Computed properties of NaAlSTe (Pmm2)

This crystal was derived from KScSTe (Pmm2; itself a randomly generated crystal) by replacing Sc by Al, then replacing K by Na.

How was it computed?
The geometry is from r2SCAN (VASP, 450 eV cutoff) under symmetry constraints. Single-point runs followed with the hybrid HSE06 (VASP). Values from PBEsol (GPAW) and the machine-learned potential MACE-MPA-0 follow a separate relaxation.

Computing times, on virtual CPUs of a shared server
Method | k-points | One run
r2SCAN (VASP) | 10×9×5 | not given
r2SCAN (GPAW) | 10×9×5 | 2.9 min on 2 CPUs
PBEsol (GPAW) | 10×9×5 | 1.7 min on 2 CPUs
TPSS (VASP) | 10×9×5 | not given
HSE06 (VASP) | 5×5×3 | not given
MACE-MPA-0 | n/a | under 1 s on 1 CPU
One run is the wall time to compute the 4-atom cell from scratch, at fixed geometry with those k-points, plus any analysis of its bands, orbitals and charges, which differs between methods.

Spin-orbit coupling is left out of the properties listed below, though the crystal holds Te. The formation energy's elemental references include the S8 molecule.

Where are the atoms?
The crystal is orthorhombic (Pmm2). Its primitive cell in POSCAR format:
NaAlSTe
1.0
3.8742 0 0
0 4.1941 0
0 0 6.9182
S Na Al Te
1 1 1 1
Direct
0.5 0 0.797
0.5 0.5 0.5442
0 0 0.9825
0 0.5 0.2063

Na has 2 S at 2.73 and 2 Te at 3.04 Å; Al has 2 S at 2.32 and 2 Te at 2.61 Å.

What does the calculation predict?
Method | Band gap (eV) | Formation energy (eV/atom) | Volume per atom (Å³) | Harmonic-mean electron mass (m_e)
r2SCAN | 0.65 | −1.019 | 28.10 | 0.275
HSE06 | 1.01 | n/a | n/a | n/a
PBEsol | 0.14 | −0.818 | 27.95 | n/a
MACE-MPA-0 | n/a | −0.870 | 28.83 | n/a

In r2SCAN the gap is indirect; the valence edge is mainly Te p; the conduction edge is mainly Al s and S s. Local-orbital PBE in the program CP2K has no result, as it failed a test of convergence.

What is known of its stability?
At 0 K, MACE-MPA-0 finds almost no stiffness against one strain.